Relaxed structures: In0.1875Al0.625Ga0.1875N/Al0.625Ga0.375N on Al0.625Ga0.375N(0001)

Each layer is strained to the substrate's lattice, and an alloy is one quasirandom cell.

Bulk In0.1875Al0.625Ga0.1875N, strained in its (0001) plane (10 Al, 3 Ga, 3 In and 16 N atoms), relaxed in r2SCAN+rVV10:
32
Lattice="6.264 0 0 -3.132 5.4248 0 0 0 10.4499" pbc="T T T"
N 1.72 0.897 0.513
N 0.059 3.749 0.525
N 3.098 3.587 0.668
N 4.583 0.849 0.802
Ga -1.554 4.542 1.225
In 0.051 1.826 1.347
Al 3.124 1.81 1.347
Al 1.575 4.52 1.316
N -1.697 4.563 3.178
N 1.672 4.578 3.213
N 3.15 1.826 3.286
N -0.034 1.691 3.434
Al 3.125 3.629 3.902
Ga 1.573 0.881 3.987
Al 4.679 0.879 3.956
In -0.02 3.663 4.016
N 3.138 3.622 5.834
N 1.565 0.876 5.943
N 4.686 0.885 5.895
N -0.017 3.615 6.111
Al 3.121 1.817 6.479
Al 1.584 4.504 6.535
Al 0.002 1.785 6.552
Al -1.594 4.513 6.585
N 3.013 1.854 8.345
N 0.111 1.858 8.444
N 1.561 4.404 8.392
N -1.553 4.535 8.487
Al 1.586 0.914 9.073
Al 0.017 3.623 9.063
Ga 3.12 3.599 9.136
In 4.669 0.902 9.161

A superlattice of the two layers (30 Al, 13 Ga, 5 In and 48 N atoms), relaxed in r2SCAN:
96
Lattice="6.264 0 0 -3.132 5.4248 0 0 0 30.8468" pbc="T T T"
N 4.573 0.843 0.59
N 1.705 0.888 0.572
N 3.095 3.593 0.705
N 0.043 3.748 0.667
In 0.002 1.788 1.332
Al 3.143 1.797 1.306
Ga -1.574 4.547 1.286
Al 1.581 4.555 1.299
N -1.693 4.575 3.219
N 1.691 4.618 3.2
N 3.174 1.831 3.263
N -0.032 1.7 3.427
Al 3.128 3.637 3.89
Ga 1.585 0.902 3.971
Al 4.689 0.898 3.967
In 0.005 3.675 3.987
N 3.133 3.628 5.824
N 1.568 0.89 5.932
N 4.688 0.896 5.898
N -0.013 3.625 6.091
Al 0.007 1.799 6.537
Al 3.121 1.827 6.469
Al 1.584 4.511 6.52
Al -1.592 4.522 6.558
N 3.014 1.861 8.335
N 0.114 1.867 8.431
N 1.561 4.409 8.377
N -1.551 4.542 8.465
Al 0.017 3.631 9.041
Al 1.588 0.918 9.052
In 4.671 0.908 9.137
Ga 3.123 3.607 9.112
N 1.722 0.897 10.945
N 0.059 3.754 10.957
N 3.102 3.591 11.097
N 4.584 0.851 11.232
Ga -1.553 4.544 11.658
Al 1.579 4.522 11.738
In 0.053 1.83 11.765
Al 3.125 1.814 11.768
N -1.694 4.56 13.62
N 1.678 4.575 13.637
N 3.152 1.828 13.704
N -0.029 1.691 13.856
Al 3.124 3.623 14.329
Ga 1.581 0.887 14.406
Al 4.679 0.879 14.359
In -0.01 3.66 14.438
N 4.679 0.877 16.283
N 3.13 3.607 16.272
N 1.571 0.879 16.363
N -0.006 3.602 16.543
Al -0.016 1.763 16.949
Al 3.135 1.794 16.917
Al -1.592 4.511 16.975
Al 1.581 4.519 16.956
N -0.008 1.738 18.841
N 3.133 1.758 18.819
N -1.586 4.554 18.847
N 1.58 4.559 18.835
Ga -0.002 3.6 19.435
Al 1.564 0.9 19.462
Al 4.693 0.898 19.47
Ga 3.127 3.598 19.477
N 1.567 0.939 21.363
N 4.692 0.938 21.368
N -0.001 3.574 21.382
N 3.129 3.571 21.408
Al -0.001 1.8 21.984
Al 3.129 1.796 21.998
Ga -1.563 4.521 22.012
Ga 1.559 4.519 22.016
N 0 1.847 23.874
N 3.13 1.843 23.884
N -1.565 4.483 23.965
N 1.563 4.482 23.968
Ga 1.562 0.913 24.548
Ga 4.701 0.914 24.545
Al 3.132 3.609 24.543
Al -0.001 3.606 24.551
N -0.001 3.607 26.449
N 3.133 3.61 26.435
N 1.562 0.91 26.499
N 4.702 0.911 26.492
Al -1.569 4.514 27.042
Al 1.57 4.516 27.033
Al -0.001 1.812 27.084
Al 3.134 1.815 27.054
N 3.136 1.782 28.93
N -1.573 4.554 28.926
N 1.575 4.557 28.912
N -0.001 1.774 28.985
Al 1.589 0.904 29.548
Al 4.678 0.899 29.557
Ga 0.007 3.641 29.575
Ga 3.127 3.612 29.588

A superlattice of the two layers (30 Al, 14 Ga, 4 In and 48 N atoms), relaxed in r2SCAN:
96
Lattice="6.264 0 0 -3.132 5.4248 0 0 0 30.8468" pbc="T T T"
N -0.043 1.675 0.597
N 3.165 1.826 0.692
N -1.698 4.558 0.658
N 1.681 4.595 0.702
Ga 1.55 0.906 1.335
Al 4.705 0.907 1.34
Al 3.129 3.623 1.332
In -0.011 3.601 1.367
N 3.139 3.629 3.247
N 1.555 0.906 3.309
N 4.707 0.916 3.281
N -0.012 3.623 3.478
Al 3.122 1.828 3.861
Al -1.588 4.532 3.95
Al 1.585 4.521 3.905
Al 0.01 1.808 3.956
N 3.014 1.858 5.732
N 0.115 1.872 5.845
N 1.559 4.417 5.77
N -1.548 4.549 5.863
Al 0.019 3.638 6.447
Al 1.589 0.921 6.461
In 4.67 0.911 6.546
Ga 3.122 3.611 6.507
N 1.723 0.9 8.356
N 0.061 3.759 8.365
N 3.102 3.594 8.502
N 4.587 0.855 8.643
Ga -1.553 4.546 9.069
In 0.055 1.835 9.18
Al 3.127 1.817 9.179
Al 1.581 4.525 9.151
N -1.692 4.56 11.036
N 3.153 1.83 11.121
N 1.679 4.576 11.054
N -0.028 1.693 11.273
Al 3.126 3.625 11.749
Ga 1.581 0.888 11.826
Al 4.68 0.88 11.779
In -0.008 3.662 11.864
N 4.68 0.877 13.71
N 3.13 3.608 13.699
N 1.571 0.879 13.79
N -0.006 3.603 13.97
Al 3.135 1.795 14.347
Al -0.015 1.763 14.38
Al -1.592 4.512 14.406
Al 1.582 4.52 14.387
N -0.008 1.738 16.277
N 3.132 1.757 16.254
N -1.586 4.554 16.282
N 1.579 4.558 16.269
Al 1.564 0.9 16.903
Al 4.692 0.898 16.911
Ga -0.002 3.6 16.873
Ga 3.127 3.597 16.916
N 1.565 0.937 18.809
N 4.691 0.935 18.814
N -0.003 3.571 18.826
N 3.127 3.569 18.852
Al -0.003 1.797 19.435
Al 3.127 1.794 19.448
Ga -1.566 4.517 19.46
Ga 1.557 4.516 19.465
N -0.004 1.844 21.33
N 3.128 1.841 21.339
N -1.569 4.479 21.42
N 1.561 4.478 21.423
Ga 1.56 0.908 22.005
Ga 4.696 0.909 22.005
Al -0.004 3.604 22.009
Al 3.129 3.606 22.007
N -0.003 3.606 23.911
N 3.13 3.608 23.91
N 1.562 0.906 23.956
N 4.697 0.906 23.955
Al -0.002 1.808 24.536
Al 3.129 1.807 24.526
Al -1.568 4.515 24.511
Al 1.563 4.514 24.508
N -0.002 1.769 26.427
N 3.129 1.766 26.41
N -1.567 4.559 26.404
N 1.562 4.559 26.398
Al 1.569 0.91 27.039
Al 4.691 0.908 27.035
Ga 3.127 3.608 27.038
Ga 0 3.615 27.055
N 4.686 0.947 28.933
N 1.574 0.953 28.941
N 0.002 3.581 29.013
N 3.126 3.57 28.976
Al -0.006 1.78 29.568
Al 3.134 1.802 29.605
Ga -1.585 4.54 29.582
Ga 1.582 4.543 29.606
